Relaxed structures from a DFT study of Cu at the coincidence interface of Ir(111) with β-Si3N4(0001)

They can include metastable forms and reference structures, such as a clean host or a free molecule. Learned potentials proposed many of the starting structures, and made any amorphous part.

A periodic cell (CuIr124N96Si72), relaxed in r2SCAN with the first 67 atoms held:
293
Lattice="13.5935 0 0 -6.7967 11.7723 0 -0.6622 -0.2067 22.9038" pbc="T T T"
Ir -0.175 1.789 1.442
Ir 5.171 1.795 1.435
Ir 10.735 1.868 1.389
Ir 0.954 4.197 1.37
Ir -2.969 6.338 1.383
Ir -3.002 11.196 1.44
Ir -0.253 11.193 1.434
Ir 9.219 4.051 1.47
Ir 7.773 6.46 1.53
Ir -0.32 6.565 1.455
Ir 2.485 6.605 1.521
Ir 5.256 11.116 1.526
Ir -1.621 4.132 1.635
Ir 3.691 4.161 1.587
Ir 6.486 4.155 1.584
Ir -4.312 8.729 1.578
Ir 1.13 8.877 1.57
Ir 3.842 8.855 1.643
Ir -5.702 11.151 1.582
Ir 2.544 11.29 1.57
Ir 2.469 1.737 1.694
Ir 7.839 1.787 1.68
Ir 5.148 6.513 1.658
Ir 6.515 8.815 1.656
Ir -1.596 8.893 1.679
Si 2.797 -0.15 20.997
N 4.523 0.003 20.964
N 11.264 1.145 21
N 2.027 1.412 20.97
N 6.979 1.462 20.963
Si 5.244 1.575 20.997
N 0.154 5.288 21.009
N 8.917 5.367 21.014
N -2.249 8.92 20.965
N 1.953 9.21 21.017
N 6.962 9.413 21.047
Si -1.275 10.36 20.984
Si -1.239 2.528 21.108
Si 9.57 3.732 21.108
N 4.636 4.958 21.062
Si -1.589 5.54 21.111
Si 5.614 6.447 21.135
Si 2.742 7.613 21.112
Si 5.185 9.518 21.121
N -2.284 3.933 21.216
N 4.514 7.858 21.194
N 8.872 -0.081 22.366
Si 10.645 0.282 22.378
Si 7.887 1.444 22.43
Si 1.595 2.211 22.436
N 4.719 2.359 22.413
N 2.426 3.825 22.381
Si 4.23 4.003 22.446
Si 1.222 5.179 22.379
Si 8.481 6.345 22.387
N 6.786 6.453 22.375
N 2.162 6.594 22.355
N -4.546 8.063 22.375
Si -2.733 8.147 22.429
Si -5.604 9.538 22.435
Si 1.342 10.043 22.408
N -0.333 10.408 22.403
N 4.593 10.528 22.363
N -4.419 10.777 22.409
N -0.151 2.511 22.5
N 9.013 2.805 22.5
N -2.12 6.487 22.5
Ir 11.981 1.029 3.634
Ir 1.072 5.693 3.634
Ir 9.274 5.688 3.647
Ir 3.861 0.972 3.743
Ir 6.497 0.971 3.741
Ir -4.333 10.395 3.744
Ir 1.106 10.447 3.736
Ir -1.625 10.467 3.741
Ir 1.071 0.991 3.799
Ir 9.277 1.036 3.812
Ir -0.269 3.345 3.805
Ir 2.426 3.344 3.831
Ir 5.153 3.342 3.759
Ir 7.903 3.37 3.785
Ir 10.617 3.367 3.808
Ir -1.617 5.701 3.785
Ir 3.773 5.711 3.781
Ir 6.526 5.69 3.788
Ir -2.971 8.035 3.81
Ir -0.251 8.049 3.772
Ir 7.906 8.031 3.769
Ir 2.437 8.085 3.781
Ir 5.169 8.065 3.824
Ir 6.55 10.422 3.805
Ir 3.84 10.458 3.763
Ir 7.905 0.229 5.944
Ir -0.282 0.207 6.018
Ir 2.434 0.216 5.978
Ir 5.168 0.22 5.994
Ir 10.629 0.21 5.992
Ir -1.627 2.546 5.979
Ir 1.079 2.56 6.012
Ir 3.807 2.559 5.981
Ir 6.538 2.571 5.966
Ir 9.262 2.59 6.011
Ir -2.992 4.937 5.984
Ir -0.245 4.926 5.973
Ir 2.449 4.934 5.971
Ir 5.149 4.909 5.972
Ir 7.883 4.941 5.986
Ir -4.364 7.268 5.954
Ir -1.611 7.263 5.961
Ir 1.12 7.279 5.98
Ir 3.797 7.283 6.014
Ir 6.525 7.269 6.018
Ir -5.698 9.629 5.981
Ir -2.995 9.627 5.957
Ir -0.267 9.637 5.952
Ir 2.454 9.639 5.966
Ir 5.177 9.636 6.024
Ir -0.252 6.496 8.142
Ir -1.63 8.828 8.122
Ir 1.093 8.848 8.149
Ir -2.987 11.187 8.131
Ir 2.468 11.21 8.149
Ir 2.469 1.76 8.232
Ir 5.192 1.789 8.182
Ir 7.915 1.807 8.181
Ir 10.634 1.792 8.223
Ir 1.087 4.149 8.201
Ir 3.796 4.138 8.18
Ir 6.539 4.135 8.178
Ir -1.61 4.151 8.163
Ir 9.26 4.155 8.231
Ir -3.049 6.538 8.197
Ir 5.15 6.468 8.185
Ir -4.351 8.831 8.23
Ir 3.787 8.84 8.2
Ir 6.513 8.85 8.228
Ir -5.719 11.221 8.225
Ir -0.18 11.265 8.154
Ir -0.281 1.761 8.266
Ir 2.417 6.49 8.342
Ir 7.902 6.525 8.258
Ir 5.156 11.179 8.338
Ir -1.491 10.42 10.171
Ir 2.447 3.344 10.335
Ir -1.672 5.836 10.253
Ir -0.286 8.042 10.295
Ir 5.075 7.985 10.333
Ir -4.337 10.455 10.348
Ir 3.932 0.918 10.401
Ir 6.745 0.973 10.424
Cu 9.299 0.996 10.392
Ir -0.244 3.268 10.411
Ir 5.221 3.292 10.406
Ir 7.939 3.38 10.405
Ir 10.669 3.454 10.405
Ir 6.528 5.684 10.387
Ir 1.162 10.388 10.353
Ir 11.867 0.936 10.48
Ir 1.177 1.053 10.498
Ir 3.808 5.552 10.479
Ir 9.209 5.808 10.507
Ir 7.842 8.119 10.492
Ir 6.572 10.43 10.501
Ir 0.97 5.625 10.57
Ir -2.938 8.215 10.583
Ir 2.311 7.988 10.665
Ir 3.792 10.335 10.663
N 2.17 9.661 11.958
Si 5.194 1.83 12.405
Si 9.379 3.753 12.448
N 7.017 9.308 12.36
Si 5.251 9.52 12.443
Si -1.424 10.382 12.436
N 4.339 0.196 12.491
N 11.56 1.084 12.499
N 1.705 1.232 12.499
N 6.832 1.337 12.487
Si -1.182 2.566 12.488
N -2.396 3.865 12.499
N 0.157 5.412 12.519
N 8.989 5.41 12.525
Si -1.567 5.516 12.499
Si 5.793 6.304 12.473
Si 3.232 6.897 12.511
N 4.787 7.817 12.47
N -2.328 8.896 12.487
Si -4.192 11.549 12.454
N 4.261 5.4 12.647
Si 1.552 10.218 13.643
N 9.078 0.041 13.69
N -0.239 10.326 13.745
Si 10.858 0.208 13.783
Si 7.963 1.413 13.774
Si 1.466 2.292 13.818
N 2.208 3.905 13.767
N -4.565 7.861 13.83
Si -2.815 8.012 13.848
Si -5.579 9.285 13.813
N -0.239 2.606 13.942
N 4.725 2.633 13.872
N 8.953 2.868 13.874
Si 3.92 4.181 13.883
Si 1.162 5.331 13.872
Si 8.392 6.245 13.877
N -2.09 6.406 13.905
N 2.243 6.74 13.911
N 4.761 10.355 13.88
N -4.562 10.684 13.908
N 6.64 6.319 13.953
N 2.009 9.311 15.141
N 4.524 0.015 15.21
Si -1.225 10.329 15.235
N 11.323 1.046 15.273
N 2.006 1.443 15.274
N 6.997 1.441 15.26
Si 5.238 1.658 15.26
Si -1.259 2.503 15.327
Si 9.523 3.736 15.302
N -2.309 3.924 15.295
N 4.492 4.998 15.332
N 0.187 5.385 15.325
N 8.838 5.361 15.327
Si -1.582 5.545 15.33
Si 5.562 6.406 15.333
Si 2.736 7.688 15.268
N 4.514 7.848 15.251
N -2.262 8.886 15.281
N 7.003 9.284 15.271
Si 5.247 9.47 15.299
Si -4.05 11.598 15.287
Si 1.536 10.158 16.637
N 9.048 0.004 16.67
Si 10.812 0.189 16.701
Si 7.997 1.437 16.692
Si 1.52 2.317 16.711
N 4.753 2.509 16.714
N 9.028 2.883 16.745
N 2.243 3.944 16.726
Si 1.201 5.387 16.734
Si 8.326 6.231 16.743
N 2.22 6.848 16.724
N -4.548 7.855 16.73
Si -2.782 8.041 16.718
Si -5.595 9.287 16.715
N -0.232 10.316 16.67
N 4.748 10.339 16.733
N -4.564 10.739 16.72
N -0.25 2.483 16.757
Si 4.009 4.124 16.751
N -2.056 6.419 16.763
N 6.554 6.404 16.766
N 4.518 0.005 18.114
N 11.322 1.042 18.148
N 2.008 1.446 18.147
N 7.011 1.456 18.136
Si 5.238 1.629 18.142
N -2.263 8.892 18.146
N 2.015 9.293 18.108
Si -1.23 10.342 18.119
Si -4.048 11.594 18.147
Si -1.243 2.491 18.195
Si 9.542 3.743 18.188
N -2.285 3.928 18.216
N 4.529 4.978 18.19
N 0.206 5.394 18.172
N 8.803 5.357 18.177
Si -1.563 5.551 18.2
Si 5.56 6.428 18.207
Si 2.748 7.675 18.171
N 4.513 7.858 18.197
N 6.999 9.314 18.163
Si 5.229 9.48 18.185
N 9.051 0 19.613
Si 10.816 0.194 19.585
Si 8.012 1.446 19.57
Si 1.52 2.319 19.582
N -0.252 2.481 19.638
N 4.748 2.496 19.58
N 9.04 2.896 19.635
N 2.254 3.943 19.645
Si 4.037 4.118 19.624
Si 1.202 5.379 19.599
Si 8.321 6.23 19.605
N -2.047 6.415 19.641
N 6.561 6.43 19.635
N 2.249 6.808 19.608
N -4.558 7.859 19.637
Si -2.784 8.033 19.578
Si -5.605 9.312 19.606
Si 1.523 10.142 19.565
N -0.236 10.331 19.555
N 4.728 10.345 19.616
N -4.553 10.737 19.58

A periodic cell (CuIr124N96Si72), relaxed in r2SCAN with the first 67 atoms held:
293
Lattice="13.5935 0 0 -6.7967 11.7723 0 -0.6622 -0.2067 22.9038" pbc="T T T"
Ir -0.175 1.789 1.442
Ir 5.171 1.795 1.435
Ir 10.735 1.868 1.389
Ir 0.954 4.197 1.37
Ir -2.969 6.338 1.383
Ir -3.002 11.196 1.44
Ir -0.253 11.193 1.434
Ir 9.219 4.051 1.47
Ir 7.773 6.46 1.53
Ir -0.32 6.565 1.455
Ir 2.485 6.605 1.521
Ir 5.256 11.116 1.526
Ir -1.621 4.132 1.635
Ir 3.691 4.161 1.587
Ir 6.486 4.155 1.584
Ir -4.312 8.729 1.578
Ir 1.13 8.877 1.57
Ir 3.842 8.855 1.643
Ir -5.702 11.151 1.582
Ir 2.544 11.29 1.57
Ir 2.469 1.737 1.694
Ir 7.839 1.787 1.68
Ir 5.148 6.513 1.658
Ir 6.515 8.815 1.656
Ir -1.596 8.893 1.679
Si 2.797 -0.15 20.997
N 4.523 0.003 20.964
N 11.264 1.145 21
N 2.027 1.412 20.97
N 6.979 1.462 20.963
Si 5.244 1.575 20.997
N 0.154 5.288 21.009
N 8.917 5.367 21.014
N -2.249 8.92 20.965
N 1.953 9.21 21.017
N 6.962 9.413 21.047
Si -1.275 10.36 20.984
Si -1.239 2.528 21.108
Si 9.57 3.732 21.108
N 4.636 4.958 21.062
Si -1.589 5.54 21.111
Si 5.614 6.447 21.135
Si 2.742 7.613 21.112
Si 5.185 9.518 21.121
N -2.284 3.933 21.216
N 4.514 7.858 21.194
N 8.872 -0.081 22.366
Si 10.645 0.282 22.378
Si 7.887 1.444 22.43
Si 1.595 2.211 22.436
N 4.719 2.359 22.413
N 2.426 3.825 22.381
Si 4.23 4.003 22.446
Si 1.222 5.179 22.379
Si 8.481 6.345 22.387
N 6.786 6.453 22.375
N 2.162 6.594 22.355
N -4.546 8.063 22.375
Si -2.733 8.147 22.429
Si -5.604 9.538 22.435
Si 1.342 10.043 22.408
N -0.333 10.408 22.403
N 4.593 10.528 22.363
N -4.419 10.777 22.409
N -0.151 2.511 22.5
N 9.013 2.805 22.5
N -2.12 6.487 22.5
Ir 11.981 1.029 3.637
Ir 1.072 5.693 3.631
Ir 9.274 5.689 3.647
Ir 3.866 0.97 3.737
Ir 6.498 0.972 3.744
Ir 5.147 3.344 3.744
Ir 1.108 10.445 3.74
Ir -1.623 10.465 3.74
Ir 1.07 0.992 3.799
Ir 9.279 1.035 3.809
Ir -0.257 3.343 3.788
Ir 2.429 3.342 3.835
Ir 7.905 3.369 3.786
Ir 10.62 3.364 3.81
Ir -1.61 5.69 3.802
Ir 3.774 5.711 3.78
Ir 6.52 5.684 3.801
Ir -2.971 8.033 3.808
Ir -0.25 8.048 3.771
Ir 7.906 8.03 3.768
Ir 2.437 8.076 3.772
Ir 5.168 8.065 3.825
Ir -4.334 10.404 3.758
Ir 6.55 10.423 3.805
Ir 3.84 10.455 3.765
Ir 7.905 0.227 5.939
Ir -0.278 0.21 6.017
Ir 2.439 0.212 5.978
Ir 5.165 0.219 5.989
Ir 10.632 0.205 5.985
Ir -1.624 2.549 5.976
Ir 1.084 2.561 6.018
Ir 3.809 2.558 5.983
Ir 6.545 2.566 5.97
Ir 9.263 2.589 6.01
Ir -2.999 4.937 5.987
Ir -0.245 4.919 5.975
Ir 2.45 4.931 5.977
Ir 5.152 4.904 5.971
Ir 7.887 4.939 5.991
Ir -4.363 7.268 5.956
Ir -1.611 7.263 5.96
Ir 1.122 7.276 5.975
Ir 3.798 7.28 6.012
Ir 6.526 7.269 6.02
Ir -5.698 9.625 5.984
Ir -2.99 9.623 5.957
Ir -0.265 9.632 5.952
Ir 2.456 9.639 5.97
Ir 5.183 9.633 6.028
Ir -0.251 6.491 8.146
Ir -1.628 8.822 8.123
Ir 1.094 8.837 8.142
Ir -2.981 11.181 8.136
Ir 2.477 11.203 8.15
Ir -0.192 11.25 8.141
Ir 2.472 1.764 8.231
Ir 5.181 1.789 8.183
Ir 7.915 1.794 8.188
Ir 10.649 1.796 8.221
Ir -1.608 4.149 8.161
Ir 1.096 4.143 8.213
Ir 3.799 4.127 8.17
Ir 6.534 4.133 8.181
Ir 9.259 4.161 8.224
Ir -3.051 6.536 8.198
Ir 5.149 6.46 8.192
Ir -4.351 8.833 8.23
Ir 3.791 8.834 8.194
Ir 6.516 8.845 8.229
Ir -5.713 11.225 8.23
Ir -0.259 1.767 8.266
Ir 2.417 6.47 8.35
Ir 7.899 6.522 8.261
Ir 5.174 11.171 8.325
Ir -1.684 5.83 10.249
Ir -1.485 10.409 10.175
Ir 9.293 0.992 10.327
Ir -0.289 8.028 10.296
Ir 5.073 7.987 10.338
Ir -4.336 10.466 10.343
Ir 3.958 0.897 10.39
Ir 6.712 0.98 10.441
Ir -0.254 3.289 10.397
Cu 2.472 3.342 10.421
Ir 5.222 3.281 10.396
Ir 7.941 3.359 10.422
Ir 10.679 3.422 10.422
Ir 6.528 5.68 10.385
Ir 1.164 10.383 10.351
Ir 11.904 0.943 10.488
Ir 1.172 1.093 10.485
Ir 3.79 5.545 10.455
Ir 9.206 5.809 10.503
Ir 7.845 8.111 10.495
Ir 6.579 10.419 10.499
Ir 0.959 5.641 10.56
Ir -2.94 8.21 10.586
Ir 2.307 7.989 10.666
Ir 3.787 10.354 10.665
N 2.165 9.654 11.965
Si 5.165 1.835 12.41
N 7.009 9.307 12.359
Si 5.243 9.516 12.442
Si -1.442 10.388 12.442
Si -4.214 11.564 12.446
N 4.319 0.201 12.488
N 11.582 1.089 12.509
N 1.694 1.255 12.486
N 6.803 1.341 12.503
Si -1.172 2.578 12.495
Si 9.374 3.759 12.453
N -2.399 3.866 12.507
N 0.149 5.421 12.515
N 8.988 5.415 12.524
Si -1.575 5.522 12.498
Si 5.781 6.297 12.468
Si 3.222 6.888 12.505
N 4.777 7.813 12.47
N -2.346 8.903 12.491
N 4.248 5.393 12.636
Si 1.544 10.22 13.64
N 9.071 0.048 13.679
N -0.249 10.328 13.744
Si 10.858 0.212 13.781
Si 7.95 1.42 13.774
Si 1.465 2.302 13.818
N 2.199 3.913 13.774
N -4.575 7.865 13.833
Si -5.587 9.29 13.812
N 4.707 2.637 13.879
N 8.945 2.872 13.876
Si 3.907 4.187 13.885
Si 1.153 5.334 13.87
Si 8.383 6.248 13.875
N 6.63 6.316 13.948
N -2.097 6.41 13.905
N 2.237 6.742 13.908
Si -2.825 8.015 13.851
N 4.755 10.355 13.879
N -4.578 10.695 13.902
N -0.238 2.62 13.95
N 2.003 9.315 15.138
N 4.517 0.017 15.209
N 4.509 7.851 15.25
Si -1.232 10.332 15.236
N 11.32 1.049 15.273
N 2.002 1.447 15.273
N 6.99 1.446 15.263
Si 5.229 1.661 15.261
Si -1.263 2.508 15.33
Si 9.516 3.74 15.303
N -2.315 3.928 15.297
N 4.485 5.003 15.333
N 0.18 5.391 15.325
N 8.831 5.365 15.326
Si -1.588 5.549 15.33
Si 5.556 6.409 15.331
Si 2.731 7.691 15.265
N -2.27 8.889 15.283
N 6.996 9.287 15.271
Si 5.241 9.472 15.299
Si -4.058 11.602 15.283
Si 1.531 10.16 16.636
N 9.043 0.007 16.667
Si 10.809 0.191 16.701
Si 7.993 1.44 16.692
Si 1.517 2.32 16.711
N 4.748 2.511 16.717
N 9.023 2.885 16.745
N 2.238 3.947 16.728
Si 1.196 5.391 16.733
Si 8.322 6.234 16.742
N 2.216 6.852 16.722
N -4.553 7.857 16.731
Si -2.787 8.044 16.72
Si -5.6 9.29 16.714
N -0.236 10.318 16.669
N 4.743 10.341 16.733
N -4.569 10.741 16.718
N -0.254 2.485 16.759
Si 4.003 4.127 16.752
N -2.062 6.422 16.764
N 6.549 6.406 16.765
N 4.515 0.007 18.114
N 11.319 1.044 18.148
N 2.005 1.447 18.146
N 7.008 1.457 18.137
Si 5.235 1.631 18.142
N -2.266 8.894 18.147
N 2.012 9.296 18.107
Si -1.232 10.343 18.119
Si -4.051 11.596 18.145
Si -1.246 2.493 18.196
Si 9.54 3.745 18.189
N -2.288 3.93 18.217
N 4.527 4.98 18.191
N 0.203 5.397 18.172
N 8.8 5.359 18.176
Si -1.566 5.553 18.2
Si 5.557 6.429 18.207
Si 2.745 7.677 18.17
N 4.51 7.859 18.196
N 6.996 9.316 18.163
Si 5.226 9.481 18.185
N 9.05 0.001 19.612
Si 10.814 0.195 19.585
Si 8.011 1.447 19.57
Si 1.519 2.319 19.582
N -0.253 2.482 19.638
N 4.746 2.496 19.581
N 9.039 2.897 19.635
N 2.253 3.944 19.645
Si 4.035 4.119 19.625
Si 1.201 5.38 19.598
Si 8.319 6.231 19.605
N -2.049 6.416 19.641
N 6.56 6.431 19.635
N 2.248 6.809 19.607
N -4.56 7.86 19.637
Si -2.786 8.034 19.579
Si -5.607 9.313 19.605
Si 1.522 10.143 19.565
N -0.237 10.332 19.555
N 4.727 10.346 19.617
N -4.555 10.738 19.579

A periodic cell (CuIr124N96Si72), relaxed in r2SCAN with the first 67 atoms held:
293
Lattice="13.5935 0 0 -6.7967 11.7723 0 -0.6622 -0.2067 22.9038" pbc="T T T"
Ir -0.175 1.789 1.442
Ir 5.171 1.795 1.435
Ir 10.735 1.868 1.389
Ir 0.954 4.197 1.37
Ir -2.969 6.338 1.383
Ir -3.002 11.196 1.44
Ir -0.253 11.193 1.434
Ir 9.219 4.051 1.47
Ir 7.773 6.46 1.53
Ir -0.32 6.565 1.455
Ir 2.485 6.605 1.521
Ir 5.256 11.116 1.526
Ir -1.621 4.132 1.635
Ir 3.691 4.161 1.587
Ir 6.486 4.155 1.584
Ir -4.312 8.729 1.578
Ir 1.13 8.877 1.57
Ir 3.842 8.855 1.643
Ir -5.702 11.151 1.582
Ir 2.544 11.29 1.57
Ir 2.469 1.737 1.694
Ir 7.839 1.787 1.68
Ir 5.148 6.513 1.658
Ir 6.515 8.815 1.656
Ir -1.596 8.893 1.679
Si 2.797 -0.15 20.997
N 4.523 0.003 20.964
N 11.264 1.145 21
N 2.027 1.412 20.97
N 6.979 1.462 20.963
Si 5.244 1.575 20.997
N 0.154 5.288 21.009
N 8.917 5.367 21.014
N -2.249 8.92 20.965
N 1.953 9.21 21.017
N 6.962 9.413 21.047
Si -1.275 10.36 20.984
Si -1.239 2.528 21.108
Si 9.57 3.732 21.108
N 4.636 4.958 21.062
Si -1.589 5.54 21.111
Si 5.614 6.447 21.135
Si 2.742 7.613 21.112
Si 5.185 9.518 21.121
N -2.284 3.933 21.216
N 4.514 7.858 21.194
N 8.872 -0.081 22.366
Si 10.645 0.282 22.378
Si 7.887 1.444 22.43
Si 1.595 2.211 22.436
N 4.719 2.359 22.413
N 2.426 3.825 22.381
Si 4.23 4.003 22.446
Si 1.222 5.179 22.379
Si 8.481 6.345 22.387
N 6.786 6.453 22.375
N 2.162 6.594 22.355
N -4.546 8.063 22.375
Si -2.733 8.147 22.429
Si -5.604 9.538 22.435
Si 1.342 10.043 22.408
N -0.333 10.408 22.403
N 4.593 10.528 22.363
N -4.419 10.777 22.409
N -0.151 2.511 22.5
N 9.013 2.805 22.5
N -2.12 6.487 22.5
Ir 11.979 1.028 3.639
Ir 1.072 5.693 3.63
Ir 9.274 5.687 3.648
Ir 3.862 0.974 3.742
Ir 6.496 0.972 3.744
Ir 5.146 3.345 3.749
Ir 1.106 10.446 3.735
Ir -1.624 10.468 3.737
Ir 1.069 0.993 3.798
Ir 9.277 1.036 3.809
Ir 2.428 3.344 3.83
Ir -0.264 3.353 3.804
Ir 7.902 3.368 3.789
Ir 10.619 3.365 3.809
Ir -1.615 5.701 3.784
Ir 3.773 5.711 3.784
Ir 6.528 5.686 3.79
Ir -2.97 8.032 3.808
Ir -0.251 8.048 3.776
Ir 7.905 8.028 3.771
Ir 2.437 8.076 3.769
Ir 5.169 8.062 3.825
Ir -4.329 10.391 3.757
Ir 3.831 10.447 3.776
Ir 6.55 10.422 3.802
Ir 7.903 0.226 5.939
Ir -0.28 0.207 6.017
Ir 2.433 0.217 5.971
Ir 5.165 0.217 5.989
Ir 10.629 0.208 5.991
Ir -1.631 2.542 5.977
Ir 1.08 2.557 6.011
Ir 3.809 2.558 5.98
Ir 6.544 2.567 5.972
Ir 9.262 2.59 6.011
Ir -2.99 4.939 5.987
Ir -0.245 4.918 5.973
Ir 2.448 4.933 5.97
Ir 5.151 4.903 5.973
Ir 7.885 4.94 5.989
Ir -4.361 7.267 5.956
Ir -1.606 7.263 5.965
Ir 1.121 7.277 5.982
Ir 3.797 7.282 6.013
Ir 6.526 7.268 6.02
Ir -5.7 9.627 5.983
Ir -2.993 9.627 5.954
Ir -0.267 9.629 5.958
Ir 2.457 9.642 5.965
Ir 5.183 9.631 6.027
Ir -1.63 8.823 8.129
Ir 1.086 8.848 8.133
Ir -2.99 11.181 8.127
Ir -0.194 11.244 8.143
Ir 2.469 1.758 8.233
Ir 5.188 1.784 8.177
Ir 7.911 1.796 8.189
Ir 10.643 1.796 8.225
Ir 3.795 4.139 8.18
Ir 6.537 4.134 8.183
Ir -1.607 4.151 8.158
Ir 1.09 4.151 8.202
Ir 9.262 4.165 8.228
Ir -3.042 6.549 8.208
Ir -0.25 6.501 8.152
Ir 5.149 6.464 8.187
Ir -4.353 8.832 8.237
Ir 3.785 8.836 8.2
Ir 6.515 8.846 8.23
Ir -5.716 11.22 8.222
Ir 2.472 11.199 8.156
Ir -0.277 1.761 8.257
Ir 7.902 6.522 8.262
Ir 5.167 11.169 8.325
Ir 2.404 6.491 8.351
Ir -1.667 5.826 10.241
Ir -1.496 10.417 10.165
Ir 9.288 0.991 10.33
Ir 2.441 3.347 10.335
Ir 5.074 7.989 10.336
Ir -4.335 10.46 10.341
Ir 3.931 0.903 10.396
Ir 6.711 0.975 10.439
Ir -0.239 3.265 10.415
Ir 5.211 3.284 10.407
Ir 7.939 3.357 10.418
Ir 10.682 3.435 10.418
Ir 6.531 5.681 10.388
Cu -0.282 8.047 10.368
Ir 1.141 10.369 10.35
Ir 11.896 0.936 10.486
Ir 1.168 1.051 10.502
Ir 3.808 5.553 10.479
Ir 9.217 5.814 10.507
Ir 7.838 8.113 10.498
Ir 6.577 10.427 10.505
Ir 0.973 5.63 10.557
Ir 2.308 7.988 10.646
Ir -2.928 8.184 10.556
Ir 3.784 10.349 10.663
N 2.152 9.64 11.955
Si 5.175 1.824 12.413
N 7.012 9.308 12.359
Si 5.243 9.521 12.441
Si -1.429 10.365 12.429
N 4.33 0.189 12.488
N 11.576 1.092 12.509
N 1.7 1.234 12.5
N 6.811 1.335 12.502
Si -1.176 2.578 12.499
Si 9.383 3.759 12.454
N -2.392 3.873 12.505
N 0.163 5.417 12.512
N 8.989 5.414 12.523
Si -1.56 5.532 12.491
Si 5.787 6.306 12.472
Si 3.222 6.9 12.5
N 4.78 7.819 12.469
N -2.345 8.89 12.475
Si -4.2 11.548 12.454
N 4.257 5.401 12.646
Si 1.545 10.213 13.637
N 9.073 0.041 13.677
N -0.246 10.317 13.742
Si 10.859 0.211 13.781
Si 7.956 1.416 13.774
Si 1.467 2.295 13.821
N 2.207 3.908 13.767
N -4.572 7.861 13.831
Si -2.821 8.015 13.842
Si -5.585 9.284 13.814
N 4.713 2.632 13.877
N 8.951 2.869 13.875
Si 3.916 4.185 13.884
Si 1.161 5.334 13.869
Si 8.387 6.246 13.877
N -2.089 6.412 13.901
N 2.24 6.743 13.907
N 4.758 10.356 13.88
N -4.569 10.684 13.908
N -0.235 2.616 13.951
N 6.636 6.32 13.952
N 2.007 9.312 15.138
N 4.521 0.015 15.209
Si -1.23 10.328 15.232
N 11.321 1.049 15.273
N 2.005 1.444 15.276
N 6.994 1.444 15.262
Si 5.234 1.657 15.262
Si -1.261 2.506 15.331
Si 9.521 3.738 15.303
N -2.311 3.927 15.296
N 4.49 4.999 15.333
N 0.185 5.388 15.322
N 8.834 5.362 15.327
Si -1.583 5.548 15.326
Si 5.559 6.408 15.332
Si 2.734 7.689 15.265
N 4.512 7.85 15.25
N -2.268 8.887 15.278
N 6.998 9.285 15.272
Si 5.243 9.471 15.299
Si -4.053 11.598 15.287
Si 1.533 10.158 16.634
N 9.045 0.005 16.667
Si 10.81 0.19 16.701
Si 7.995 1.438 16.692
Si 1.519 2.318 16.712
N 4.751 2.509 16.716
N 9.026 2.884 16.746
N 2.241 3.945 16.725
Si 1.199 5.389 16.732
Si 8.324 6.232 16.742
N 2.218 6.85 16.722
N -4.551 7.856 16.73
Si -2.784 8.042 16.716
Si -5.598 9.288 16.715
N -0.235 10.316 16.667
N 4.746 10.34 16.733
N -4.566 10.739 16.72
N -0.252 2.483 16.76
Si 4.007 4.124 16.752
N -2.058 6.421 16.761
N 6.551 6.405 16.766
N 4.517 0.006 18.114
N 11.32 1.043 18.148
N 2.007 1.446 18.148
N 7.01 1.456 18.137
Si 5.237 1.629 18.142
N -2.265 8.892 18.145
N 2.013 9.294 18.107
Si -1.231 10.342 18.118
Si -4.05 11.594 18.147
Si -1.244 2.492 18.196
Si 9.541 3.744 18.189
N -2.286 3.929 18.216
N 4.528 4.979 18.19
N 0.205 5.396 18.171
N 8.802 5.357 18.176
Si -1.564 5.552 18.198
Si 5.559 6.428 18.207
Si 2.746 7.676 18.17
N 4.511 7.858 18.196
N 6.998 9.315 18.163
Si 5.227 9.48 18.185
N 9.05 0 19.612
Si 10.815 0.194 19.585
Si 8.012 1.446 19.57
Si 1.52 2.319 19.582
N -0.253 2.481 19.639
N 4.747 2.496 19.581
N 9.04 2.896 19.635
N 2.253 3.944 19.644
Si 4.036 4.118 19.625
Si 1.201 5.379 19.598
Si 8.32 6.23 19.605
N -2.048 6.415 19.64
N 6.56 6.431 19.635
N 2.248 6.809 19.607
N -4.559 7.859 19.637
Si -2.785 8.034 19.578
Si -5.606 9.312 19.606
Si 1.522 10.142 19.564
N -0.237 10.331 19.554
N 4.727 10.345 19.616
N -4.554 10.737 19.58
